Relaxed point defects in Dy3Au3Sb4 (I-43d)

Each is one defect in a periodic cell, named by the atoms that it adds and removes. Nearby atoms may have rearranged, and its site needn't be the most stable one. Unless it was free, the lattice is the bulk crystal's, which may come from another functional.

Sb in place of one Au atom (Au17Dy18Sb25, charge -2), relaxed in r2SCAN:
60
Lattice="0 0 -9.8782 0 9.8782 0 14.8173 4.9391 -4.9391" pbc="T T T"
Sb 13.955 8.988 -13.944
Sb 11.504 13.162 -13.125
Dy 11.117 9.825 -12.374
Dy 8.567 4.91 -12.305
Au 13.613 4.88 -12.337
Sb 11.486 6.421 -11.443
Sb 8.237 8.29 -11.448
Dy 4.957 7.385 -11.11
Au 9.817 12.333 -11.067
Sb 4.057 10.709 -10.834
Sb 5.752 4.094 -10.739
Sb 13.936 10.704 -10.746
Dy 7.221 11.125 -10.069
Au 12.384 8.529 -9.954
Dy 2.436 3.71 -9.858
Au 2.48 8.621 -9.91
Dy 12.376 13.561 -9.859
Au 7.455 6.168 -9.847
Sb 11.099 10.784 -9.133
Sb 0.864 0.827 -9.011
Sb 8.943 4.061 -8.958
Au 4.863 2.423 -8.695
Dy 0.03 7.357 -8.665
Dy 9.721 7.744 -8.479
Sb 3.323 6.519 -8.28
Sb 13.247 6.543 -8.26
Sb 6.441 8.21 -8.27
Sb 8.723 10.606 -7.596
Au 11.068 5.103 -7.506
Au 1.216 4.934 -7.405
Dy 6.058 4.904 -7.436
Dy 3.642 9.834 -7.409
Dy 13.573 9.844 -7.417
Sb 13.189 13.231 -6.555
Sb 3.287 3.317 -6.55
Sb 6.194 11.517 -6.432
Dy 0.024 2.446 -6.221
Au 4.927 7.377 -6.143
Dy 10.012 12.659 -5.951
Sb 8.969 5.855 -5.792
Sb 0.869 8.963 -5.808
Sb 10.895 8.793 -5.691
Dy 7.653 8.739 -5.277
Dy 2.469 6.105 -4.952
Au 12.367 11.087 -4.951
Au 2.423 1.212 -4.926
Au 7.362 3.718 -4.942
Dy 12.379 6.156 -4.909
Sb 3.999 8.971 -4.089
Sb 5.765 5.807 -4.039
Dy 4.875 2.445 -3.7
Au 0.043 7.359 -3.698
Au 9.849 7.313 -3.598
Sb 8.286 11.477 -3.375
Sb 1.56 3.312 -3.338
Au 6.193 9.782 -2.704
Au 3.659 4.903 -2.451
Dy 1.178 9.848 -2.469
Sb 1.586 6.506 -1.585
Au 0.034 2.457 -1.214

Sb in place of one Au atom (Au17Dy18Sb25, charge -4), relaxed in r2SCAN:
60
Lattice="0 0 -9.8782 0 9.8782 0 14.8173 4.9391 -4.9391" pbc="T T T"
Sb 13.974 8.998 -13.933
Sb 11.507 13.193 -13.16
Dy 8.61 4.908 -12.395
Dy 11.095 9.881 -12.371
Au 13.617 4.903 -12.336
Sb 11.491 6.46 -11.455
Sb 8.278 8.226 -11.454
Dy 4.909 7.398 -11.154
Au 9.766 12.342 -11.093
Sb 5.777 4.029 -10.825
Sb 4.071 10.696 -10.818
Sb 13.934 10.714 -10.732
Au 12.361 8.578 -9.96
Dy 2.484 3.747 -9.874
Au 7.412 6.077 -9.948
Au 2.427 8.605 -9.914
Dy 12.342 13.541 -9.891
Dy 7.409 10.935 -9.736
Sb 10.958 10.814 -9.105
Sb 0.886 0.854 -8.995
Sb 8.976 4.049 -8.971
Au 4.911 2.476 -8.74
Dy 0.021 7.35 -8.628
Dy 9.543 7.863 -8.516
Sb 6.424 8.186 -8.438
Sb 3.319 6.486 -8.313
Sb 13.322 6.589 -8.293
Au 11.098 5.225 -7.616
Dy 3.658 9.821 -7.467
Au 1.232 4.923 -7.384
Dy 6.09 4.907 -7.422
Dy 13.584 9.854 -7.419
Sb 8.606 10.381 -7.003
Sb 3.311 3.336 -6.56
Sb 13.225 13.271 -6.555
Sb 6.112 11.486 -6.459
Dy 0.033 2.458 -6.203
Au 4.894 7.401 -6.197
Dy 10.103 12.719 -6.085
Sb 9.012 5.914 -5.871
Sb 11.04 8.788 -5.797
Sb 0.892 8.985 -5.818
Au 2.493 1.208 -4.957
Au 7.402 3.687 -4.978
Dy 2.475 6.142 -4.962
Dy 12.451 6.166 -4.962
Dy 7.415 8.482 -4.956
Au 12.383 11.106 -4.953
Sb 5.78 5.812 -4.077
Sb 4.055 8.969 -4.035
Dy 4.963 2.45 -3.689
Au 0.031 7.4 -3.713
Au 9.939 7.371 -3.678
Sb 1.602 3.313 -3.384
Sb 8.32 11.425 -3.39
Au 3.677 4.91 -2.493
Dy 1.233 9.873 -2.469
Au 6.228 9.864 -2.505
Sb 1.583 6.504 -1.622
Au 0.098 2.487 -1.22

Dy in place of one Sb atom (Au18Dy19Sb23, charge +2), relaxed in r2SCAN:
60
Lattice="0 0 -9.8782 0 9.8782 0 14.8173 4.9391 -4.9391" pbc="T T T"
Sb 13.944 8.952 -14.01
Dy 14.78 12.326 -13.502
Sb 11.51 13.216 -13.168
Dy 8.625 4.931 -12.379
Au 13.613 5.072 -12.408
Dy 11.053 9.906 -12.359
Sb 11.447 6.548 -11.455
Sb 8.251 8.283 -11.477
Dy 4.969 7.381 -11.222
Au 9.844 12.361 -11.115
Sb 5.758 4.057 -10.784
Dy 14.635 7.447 -10.843
Sb 4.001 10.702 -10.788
Sb 13.934 10.708 -10.725
Dy 2.478 4.007 -10.066
Au 7.389 6.155 -9.926
Dy 7.374 11.086 -9.897
Au 12.229 8.684 -9.847
Dy 12.33 13.557 -9.833
Au 2.441 8.685 -9.744
Sb 8.988 4.09 -9.038
Sb 10.683 10.78 -8.995
Dy 1.177 1.145 -8.703
Au 4.842 2.419 -8.738
Dy 9.824 7.398 -8.595
Au 14.784 12.303 -8.63
Sb 3.284 6.515 -8.261
Sb 6.571 8.207 -8.28
Sb 13.178 6.606 -8.178
Dy 6.192 4.852 -7.481
Au 1.158 4.852 -7.448
Au 11.111 4.916 -7.434
Au 8.617 9.867 -7.386
Dy 13.548 9.884 -7.393
Dy 3.998 9.726 -7.338
Sb 3.21 3.218 -6.68
Sb 6.542 11.51 -6.622
Sb 13.236 13.226 -6.51
Au 4.988 7.259 -6.195
Dy 9.904 12.349 -6.166
Sb 9.036 5.79 -5.795
Sb 0.804 8.998 -5.846
Sb 10.714 9.041 -5.785
Au 2.427 1.181 -5.02
Au 7.431 3.681 -4.973
Dy 2.426 6.156 -4.995
Dy 12.352 6.194 -4.969
Dy 7.419 8.608 -4.928
Au 12.359 11.119 -4.931
Sb 4.082 8.979 -4.152
Sb 5.83 5.764 -4.109
Dy 4.931 2.42 -3.796
Au 9.906 7.407 -3.689
Sb 1.596 3.302 -3.363
Sb 8.241 11.484 -3.34
Au 3.722 4.913 -2.626
Dy 1.279 9.832 -2.503
Au 6.144 9.873 -2.5
Sb 1.679 6.632 -1.644
Au 0.151 2.366 -1.176

Dy in place of one Sb atom (Au18Dy19Sb23, charge +4), relaxed in r2SCAN:
60
Lattice="0 0 -9.8782 0 9.8782 0 14.8173 4.9391 -4.9391" pbc="T T T"
Sb 13.946 8.937 -13.969
Dy 14.764 12.31 -13.525
Sb 11.537 13.213 -13.189
Dy 8.625 4.925 -12.36
Au 13.628 5.075 -12.39
Dy 11.043 9.903 -12.352
Sb 11.485 6.571 -11.489
Sb 8.247 8.271 -11.454
Dy 4.986 7.383 -11.165
Au 9.863 12.353 -11.121
Sb 5.761 4.057 -10.762
Dy 14.676 7.49 -10.8
Sb 3.965 10.766 -10.76
Sb 13.941 10.698 -10.725
Dy 2.543 4.059 -10.008
Au 7.396 6.148 -9.9
Dy 7.402 11.083 -9.878
Au 2.439 8.703 -9.759
Au 12.23 8.68 -9.848
Dy 12.328 13.552 -9.837
Sb 9.003 4.088 -9.054
Sb 10.692 10.769 -8.988
Dy 1.176 1.199 -8.717
Au 4.889 2.423 -8.708
Au 14.787 12.325 -8.666
Dy 9.821 7.406 -8.585
Sb 6.565 8.201 -8.259
Sb 3.281 6.554 -8.245
Sb 13.169 6.57 -8.188
Au 1.173 4.884 -7.444
Dy 6.185 4.856 -7.444
Au 11.094 4.899 -7.441
Au 8.619 9.86 -7.379
Dy 13.578 9.909 -7.404
Dy 4.018 9.734 -7.32
Sb 3.222 3.242 -6.679
Sb 6.562 11.517 -6.6
Sb 13.218 13.21 -6.53
Au 4.98 7.267 -6.165
Dy 9.912 12.331 -6.166
Sb 0.864 9.029 -5.884
Sb 9.025 5.789 -5.781
Sb 10.708 9.028 -5.765
Au 2.464 1.204 -5.026
Au 7.447 3.683 -4.962
Dy 2.443 6.155 -4.988
Dy 12.276 6.186 -4.983
Dy 7.403 8.634 -4.908
Au 12.37 11.092 -4.937
Sb 5.839 5.768 -4.091
Sb 4.082 9.006 -4.131
Dy 4.956 2.437 -3.782
Au 9.868 7.412 -3.671
Sb 1.659 3.28 -3.337
Sb 8.234 11.491 -3.322
Au 3.733 4.922 -2.605
Dy 1.273 9.831 -2.544
Au 6.13 9.871 -2.453
Sb 1.658 6.64 -1.65
Au 0.11 2.416 -1.205

Dy in place of one Sb atom (Au18Dy19Sb23, charge +6), relaxed in r2SCAN:
60
Lattice="0 0 -9.8782 0 9.8782 0 14.8173 4.9391 -4.9391" pbc="T T T"
Sb 13.917 8.906 -13.955
Dy 14.763 12.254 -13.505
Sb 11.532 13.214 -13.174
Dy 8.624 4.928 -12.355
Au 13.618 5.06 -12.374
Dy 11.012 9.923 -12.327
Sb 11.505 6.563 -11.493
Sb 8.216 8.282 -11.438
Dy 5.009 7.338 -11.158
Au 9.867 12.373 -11.102
Sb 5.776 4.067 -10.775
Dy 14.68 7.504 -10.777
Sb 13.941 10.685 -10.74
Sb 3.901 10.81 -10.727
Dy 2.559 4.03 -10.037
Au 7.422 6.138 -9.892
Dy 7.423 11.065 -9.879
Au 2.463 8.671 -9.788
Au 12.214 8.681 -9.835
Dy 12.302 13.564 -9.821
Sb 9.022 4.091 -9.019
Sb 10.69 10.777 -8.975
Dy 1.157 1.195 -8.717
Au 4.929 2.449 -8.706
Au 14.778 12.332 -8.683
Dy 9.829 7.407 -8.553
Sb 3.264 6.538 -8.25
Sb 6.589 8.191 -8.256
Sb 13.164 6.565 -8.195
Au 1.173 4.827 -7.456
Dy 6.198 4.87 -7.434
Au 11.111 4.911 -7.389
Dy 4.062 9.743 -7.371
Au 8.625 9.854 -7.359
Dy 13.573 9.902 -7.405
Sb 3.26 3.269 -6.679
Sb 6.575 11.522 -6.595
Sb 13.241 13.207 -6.527
Au 4.969 7.275 -6.183
Dy 9.892 12.331 -6.171
Sb 0.892 9.02 -5.961
Sb 9.022 5.798 -5.755
Sb 10.702 9.022 -5.731
Au 2.491 1.208 -5.104
Au 7.438 3.674 -4.952
Dy 2.446 6.138 -5.006
Dy 12.243 6.227 -4.97
Dy 7.389 8.639 -4.904
Au 12.366 11.098 -4.94
Sb 4.068 9 -4.165
Sb 5.843 5.779 -4.105
Dy 4.93 2.456 -3.769
Au 9.835 7.426 -3.636
Sb 1.671 3.261 -3.344
Sb 8.223 11.506 -3.285
Au 3.731 4.955 -2.611
Dy 1.331 9.855 -2.616
Au 6.087 9.864 -2.472
Sb 1.652 6.644 -1.675
Au 0.086 2.412 -1.224

Dy in place of one Sb atom (Au18Dy19Sb23, charge +3, atomic moments summing to 0.7 μB), relaxed in r2SCAN:
60
Lattice="0 0 -9.8782 0 9.8782 0 14.8173 4.9391 -4.9391" pbc="T T T"
Sb 13.942 8.94 -13.986
Dy 14.769 12.314 -13.509
Sb 11.518 13.213 -13.185
Dy 8.621 4.927 -12.375
Au 13.613 5.07 -12.394
Dy 11.043 9.902 -12.357
Sb 11.46 6.561 -11.474
Sb 8.248 8.272 -11.47
Dy 4.976 7.381 -11.202
Au 9.848 12.357 -11.121
Sb 5.756 4.053 -10.776
Dy 14.654 7.467 -10.819
Sb 3.982 10.719 -10.781
Sb 13.937 10.7 -10.728
Dy 2.51 4.032 -10.041
Au 7.388 6.147 -9.919
Dy 7.383 11.082 -9.892
Au 2.43 8.694 -9.752
Au 12.228 8.681 -9.849
Dy 12.326 13.551 -9.838
Sb 8.991 4.086 -9.048
Sb 10.684 10.774 -8.998
Dy 1.165 1.166 -8.701
Au 4.854 2.413 -8.733
Dy 9.818 7.399 -8.595
Au 14.784 12.309 -8.65
Sb 3.277 6.533 -8.255
Sb 6.567 8.201 -8.277
Sb 13.17 6.589 -8.186
Dy 6.183 4.849 -7.473
Au 1.166 4.859 -7.447
Au 11.101 4.907 -7.441
Au 8.616 9.863 -7.387
Dy 13.563 9.891 -7.399
Dy 4.008 9.724 -7.336
Sb 3.22 3.223 -6.684
Sb 6.547 11.512 -6.619
Sb 13.225 13.216 -6.528
Au 4.985 7.258 -6.187
Dy 9.908 12.339 -6.172
Sb 0.832 9.007 -5.863
Sb 9.026 5.788 -5.794
Sb 10.709 9.035 -5.778
Au 2.444 1.186 -5.029
Au 7.436 3.679 -4.975
Dy 2.435 6.15 -4.994
Dy 12.309 6.189 -4.977
Dy 7.41 8.617 -4.927
Au 12.366 11.104 -4.937
Sb 5.833 5.762 -4.108
Sb 4.082 8.987 -4.148
Dy 4.94 2.423 -3.794
Au 9.885 7.407 -3.685
Sb 1.628 3.287 -3.354
Sb 8.236 11.488 -3.338
Au 3.729 4.914 -2.62
Dy 1.271 9.831 -2.527
Au 6.14 9.868 -2.484
Sb 1.669 6.633 -1.65
Au 0.131 2.394 -1.191

Dy in place of one Sb atom (Au18Dy19Sb23, charge +1, atomic moments summing to 0.7 μB), relaxed in r2SCAN:
60
Lattice="0 0 -9.8782 0 9.8782 0 14.8173 4.9391 -4.9391" pbc="T T T"
Sb 13.935 8.972 -14.01
Dy 14.786 12.365 -13.513
Sb 11.499 13.229 -13.161
Dy 8.634 4.931 -12.384
Au 13.615 5.093 -12.412
Dy 11.06 9.895 -12.353
Sb 8.252 8.278 -11.486
Sb 11.431 6.547 -11.429
Dy 4.955 7.385 -11.194
Au 9.843 12.359 -11.116
Sb 5.763 4.046 -10.787
Dy 14.632 7.453 -10.84
Sb 4.013 10.684 -10.787
Sb 13.93 10.719 -10.735
Dy 2.481 4.005 -10.071
Au 7.391 6.146 -9.926
Dy 7.378 11.082 -9.9
Dy 12.339 13.566 -9.856
Au 12.236 8.695 -9.831
Au 2.412 8.685 -9.736
Sb 8.984 4.08 -9.027
Sb 10.679 10.788 -8.993
Dy 1.169 1.15 -8.715
Au 4.835 2.412 -8.736
Dy 9.831 7.393 -8.618
Au 14.788 12.313 -8.63
Sb 3.325 6.504 -8.278
Sb 6.571 8.206 -8.281
Sb 13.182 6.612 -8.184
Dy 6.173 4.846 -7.486
Au 1.161 4.873 -7.461
Au 11.115 4.92 -7.437
Au 8.62 9.865 -7.386
Dy 13.55 9.89 -7.386
Dy 3.983 9.7 -7.341
Sb 3.193 3.199 -6.685
Sb 6.533 11.492 -6.613
Sb 13.229 13.23 -6.516
Au 4.999 7.253 -6.182
Dy 9.898 12.347 -6.168
Sb 9.035 5.791 -5.806
Sb 0.802 9 -5.842
Sb 10.725 9.035 -5.79
Au 2.432 1.172 -5.003
Au 7.428 3.674 -4.979
Dy 2.42 6.144 -5.004
Dy 12.378 6.2 -4.959
Dy 7.426 8.605 -4.933
Au 12.351 11.135 -4.924
Sb 5.842 5.758 -4.1
Sb 4.074 8.966 -4.138
Dy 4.924 2.415 -3.789
Au 9.914 7.402 -3.697
Sb 1.592 3.324 -3.371
Sb 8.251 11.472 -3.348
Au 3.726 4.924 -2.626
Dy 1.265 9.841 -2.467
Au 6.15 9.865 -2.509
Sb 1.676 6.623 -1.645
Au 0.155 2.372 -1.176

Dy in place of one Sb atom (Au18Dy19Sb23, charge +5, atomic moments summing to 0.6 μB), relaxed in r2SCAN:
60
Lattice="0 0 -9.8782 0 9.8782 0 14.8173 4.9391 -4.9391" pbc="T T T"
Sb 13.932 8.919 -13.958
Dy 14.764 12.285 -13.513
Sb 11.538 13.213 -13.182
Dy 8.623 4.927 -12.36
Au 13.625 5.069 -12.382
Dy 11.026 9.91 -12.34
Sb 11.494 6.568 -11.494
Sb 8.233 8.274 -11.449
Dy 4.995 7.36 -11.164
Au 9.864 12.361 -11.114
Sb 5.767 4.059 -10.769
Dy 14.676 7.497 -10.791
Sb 13.943 10.693 -10.729
Sb 3.938 10.787 -10.748
Dy 2.549 4.049 -10.02
Au 7.405 6.142 -9.898
Dy 7.409 11.079 -9.879
Au 2.453 8.688 -9.769
Au 12.222 8.68 -9.843
Dy 12.316 13.559 -9.831
Sb 9.013 4.091 -9.04
Sb 10.692 10.773 -8.983
Dy 1.18 1.204 -8.712
Au 4.899 2.434 -8.707
Au 14.78 12.331 -8.67
Dy 9.822 7.408 -8.574
Sb 6.577 8.196 -8.258
Sb 3.273 6.545 -8.244
Sb 13.168 6.569 -8.191
Au 1.172 4.863 -7.448
Dy 6.189 4.861 -7.44
Au 11.102 4.908 -7.418
Au 8.623 9.856 -7.372
Dy 13.574 9.903 -7.407
Dy 4.041 9.739 -7.338
Sb 3.232 3.25 -6.68
Sb 6.57 11.52 -6.6
Sb 13.226 13.21 -6.528
Au 4.977 7.27 -6.172
Dy 9.904 12.331 -6.172
Sb 0.875 9.024 -5.917
Sb 9.023 5.796 -5.771
Sb 10.708 9.024 -5.751
Au 2.473 1.205 -5.058
Au 7.444 3.678 -4.959
Dy 2.445 6.15 -4.995
Dy 12.26 6.202 -4.977
Dy 7.397 8.638 -4.906
Au 12.37 11.092 -4.939
Sb 5.839 5.771 -4.098
Sb 4.076 9.004 -4.145
Dy 4.944 2.446 -3.778
Au 9.854 7.417 -3.657
Sb 1.662 3.27 -3.339
Sb 8.229 11.497 -3.306
Au 3.73 4.933 -2.609
Dy 1.303 9.843 -2.576
Au 6.111 9.866 -2.46
Sb 1.654 6.642 -1.661
Au 0.101 2.416 -1.211

Dy in place of one Sb atom (Au18Dy19Sb23, charge -1, atomic moments summing to 0.8 μB), relaxed in r2SCAN:
60
Lattice="0 0 -9.8782 0 9.8782 0 14.8173 4.9391 -4.9391" pbc="T T T"
Sb 13.919 8.994 -13.989
Dy 14.795 12.431 -13.508
Sb 11.498 13.247 -13.142
Dy 8.654 4.933 -12.386
Au 13.622 5.131 -12.412
Dy 11.08 9.885 -12.344
Sb 8.273 8.279 -11.484
Sb 11.428 6.555 -11.399
Dy 4.939 7.396 -11.164
Au 9.847 12.351 -11.111
Sb 5.773 4.024 -10.774
Dy 14.641 7.473 -10.843
Sb 4.018 10.667 -10.795
Sb 13.937 10.75 -10.737
Dy 2.494 4.003 -10.065
Au 7.395 6.143 -9.934
Dy 7.375 11.094 -9.892
Dy 12.361 13.585 -9.871
Au 12.247 8.719 -9.802
Au 2.362 8.689 -9.74
Sb 8.978 4.075 -9.02
Sb 10.685 10.807 -8.979
Dy 1.21 1.17 -8.677
Au 4.788 2.387 -8.72
Dy 9.842 7.391 -8.644
Au 14.783 12.335 -8.611
Sb 3.365 6.509 -8.281
Sb 6.571 8.205 -8.281
Sb 13.192 6.621 -8.191
Dy 6.149 4.842 -7.492
Au 1.174 4.883 -7.473
Au 11.119 4.934 -7.434
Au 8.627 9.862 -7.384
Dy 13.587 9.895 -7.369
Dy 3.932 9.677 -7.331
Sb 3.225 3.24 -6.632
Sb 6.526 11.479 -6.607
Sb 13.229 13.25 -6.507
Au 5.043 7.247 -6.163
Dy 9.903 12.352 -6.166
Sb 9.028 5.795 -5.816
Sb 0.805 8.995 -5.825
Sb 10.746 9.032 -5.796
Au 2.422 1.182 -5.004
Au 7.425 3.669 -4.978
Dy 2.429 6.159 -5.014
Dy 12.42 6.212 -4.945
Dy 7.436 8.61 -4.931
Au 12.354 11.157 -4.921
Sb 5.875 5.76 -4.075
Sb 4.056 8.962 -4.117
Dy 4.915 2.403 -3.765
Au 9.925 7.398 -3.703
Sb 1.592 3.355 -3.358
Sb 8.266 11.465 -3.353
Au 3.745 4.942 -2.624
Au 6.166 9.856 -2.506
Dy 1.259 9.854 -2.41
Sb 1.685 6.614 -1.646
Au 0.153 2.365 -1.156

Au in place of one Sb atom (Au19Dy18Sb23, charge -4), relaxed in r2SCAN:
60
Lattice="0 0 -9.8782 0 9.8782 0 14.8173 4.9391 -4.9391" pbc="T T T"
Sb 13.96 9.014 -14.007
Sb 11.417 13.193 -13.188
Au 13.531 4.9 -12.389
Dy 11.123 9.852 -12.371
Dy 8.637 4.919 -12.349
Sb 11.465 6.525 -11.454
Sb 8.269 8.261 -11.508
Dy 4.95 7.385 -11.143
Au 9.872 12.317 -11.087
Sb 13.958 10.769 -10.783
Sb 5.834 4.048 -10.739
Sb 4.083 10.693 -10.737
Au 7.429 6.165 -9.852
Au 2.448 8.628 -9.924
Au 12.434 8.636 -9.944
Dy 7.403 11.074 -9.876
Dy 12.368 13.571 -9.856
Dy 2.368 3.416 -9.802
Sb 8.99 4.053 -9.003
Sb 10.738 10.711 -9.009
Au 0.974 0.994 -8.879
Dy 9.913 7.408 -8.689
Dy 0.031 7.574 -8.696
Au 4.996 2.426 -8.62
Sb 3.403 6.539 -8.308
Sb 13.185 6.528 -8.333
Sb 6.527 8.274 -8.287
Au 1.243 5.051 -7.478
Dy 3.37 9.966 -7.501
Dy 6.083 4.95 -7.4
Au 11.099 4.967 -7.403
Au 8.642 9.849 -7.392
Dy 13.585 9.882 -7.426
Sb 13.181 13.214 -6.555
Dy 0.088 2.388 -6.463
Sb 3.302 3.324 -6.543
Sb 6.542 11.456 -6.503
Au 14.798 7.363 -6.211
Au 4.903 7.513 -6.198
Dy 9.88 12.358 -6.169
Sb 8.995 5.807 -5.816
Sb 0.801 9.043 -5.815
Sb 10.762 9.009 -5.815
Au 7.406 3.709 -4.946
Dy 2.467 6.166 -4.941
Dy 12.506 6.165 -4.912
Dy 7.419 8.599 -4.943
Au 12.363 11.137 -4.932
Au 2.428 1.24 -4.846
Sb 5.753 5.808 -4.092
Sb 4.036 9.012 -4.053
Dy 4.919 2.453 -3.713
Au 0.034 7.402 -3.69
Au 9.927 7.37 -3.725
Sb 1.557 3.398 -3.364
Sb 8.294 11.467 -3.346
Au 6.185 9.891 -2.512
Au 3.693 4.853 -2.403
Dy 1.162 9.885 -2.333
Sb 1.622 6.486 -1.605

Au in place of one Dy atom (Au19Dy17Sb24, charge -2), loosely relaxed in r2SCAN:
60
Lattice="0 0 -9.8782 0 9.8782 0 14.8173 4.9391 -4.9391" pbc="T T T"
Sb 13.98 8.959 -13.914
Sb 11.469 13.152 -13.19
Au 13.567 4.841 -12.291
Dy 8.632 4.906 -12.349
Dy 11.091 9.846 -12.333
Sb 11.496 6.499 -11.478
Sb 8.304 8.244 -11.481
Dy 14.791 7.342 -11.052
Dy 4.955 7.391 -11.123
Au 9.883 12.312 -11.086
Sb 5.822 4.064 -10.747
Sb 4.108 10.734 -10.698
Sb 13.977 10.71 -10.734
Au 2.53 8.612 -9.967
Dy 2.549 3.753 -9.927
Au 7.455 6.158 -9.868
Au 12.351 8.617 -9.876
Dy 12.362 13.521 -9.86
Dy 7.402 11.051 -9.834
Sb 0.636 0.579 -9.242
Sb 9.015 4.041 -9.011
Sb 10.746 10.713 -8.995
Au 5.054 2.464 -8.59
Dy 0.087 7.316 -8.616
Dy 9.886 7.384 -8.648
Au 14.814 12.342 -8.636
Sb 13.226 6.524 -8.259
Sb 3.355 6.559 -8.285
Sb 6.539 8.26 -8.3
Au 2.366 1.742 -7.755
Au 1.298 4.899 -7.383
Au 11.125 4.914 -7.432
Dy 6.226 4.953 -7.42
Au 8.663 9.822 -7.381
Dy 13.586 9.852 -7.418
Sb 6.569 11.426 -6.491
Sb 13.203 13.173 -6.524
Sb 3.575 3.533 -6.292
Au 5.001 7.38 -6.22
Dy 9.898 12.309 -6.153
Sb 9.05 5.776 -5.803
Sb 0.905 8.971 -5.808
Sb 10.779 8.982 -5.792
Au 7.459 3.674 -4.963
Au 2.492 1.185 -4.883
Dy 12.342 6.14 -4.944
Dy 2.509 6.268 -4.942
Dy 7.403 8.617 -4.941
Au 12.403 11.068 -4.907
Sb 5.857 5.789 -4.061
Sb 4.122 8.994 -4.121
Au 9.91 7.367 -3.701
Dy 4.998 2.395 -3.641
Sb 1.601 3.306 -3.339
Sb 8.29 11.453 -3.32
Au 3.728 4.911 -2.524
Dy 1.28 9.837 -2.518
Au 6.196 9.83 -2.448
Sb 1.613 6.492 -1.632
Au 0.028 2.493 -1.233

Au in place of one Dy atom (Au19Dy17Sb24, charge -1, atomic moments summing to 0.6 μB), loosely relaxed in r2SCAN:
60
Lattice="0 0 -9.8782 0 9.8782 0 14.8173 4.9391 -4.9391" pbc="T T T"
Sb 13.976 8.959 -13.917
Sb 11.464 13.153 -13.191
Au 13.556 4.841 -12.291
Dy 8.638 4.914 -12.338
Dy 11.097 9.842 -12.328
Sb 11.493 6.499 -11.482
Sb 8.304 8.247 -11.479
Dy 14.789 7.342 -11.057
Dy 4.964 7.396 -11.127
Au 9.884 12.314 -11.089
Sb 5.83 4.061 -10.732
Sb 4.117 10.706 -10.676
Sb 13.989 10.692 -10.731
Au 2.514 8.615 -9.965
Dy 2.532 3.744 -9.923
Au 7.46 6.163 -9.869
Au 12.349 8.613 -9.877
Dy 12.362 13.517 -9.852
Dy 7.417 11.048 -9.837
Sb 0.625 0.578 -9.245
Sb 9.023 4.043 -9.015
Sb 10.745 10.715 -9.002
Au 5.061 2.474 -8.584
Dy 0.049 7.313 -8.615
Dy 9.889 7.39 -8.643
Au 14.813 12.331 -8.634
Sb 13.222 6.524 -8.262
Sb 3.341 6.56 -8.285
Sb 6.549 8.258 -8.3
Au 2.374 1.723 -7.762
Au 1.3 4.895 -7.393
Dy 6.269 4.946 -7.418
Au 11.125 4.916 -7.432
Au 8.663 9.832 -7.384
Dy 13.571 9.85 -7.413
Sb 6.574 11.437 -6.482
Sb 13.201 13.172 -6.521
Sb 3.574 3.53 -6.3
Au 4.988 7.371 -6.24
Dy 9.899 12.317 -6.156
Sb 9.053 5.786 -5.798
Sb 0.892 8.977 -5.808
Sb 10.769 8.984 -5.788
Au 2.506 1.169 -4.896
Au 7.461 3.691 -4.949
Dy 12.332 6.152 -4.945
Dy 2.505 6.263 -4.947
Dy 7.41 8.627 -4.95
Au 12.391 11.065 -4.909
Sb 5.849 5.815 -4.07
Sb 4.134 8.993 -4.117
Au 9.904 7.375 -3.697
Dy 5.004 2.394 -3.64
Sb 1.638 3.299 -3.323
Sb 8.284 11.466 -3.323
Au 3.751 4.909 -2.514
Dy 1.245 9.836 -2.534
Au 6.201 9.832 -2.45
Sb 1.622 6.474 -1.633
Au 0.022 2.495 -1.241
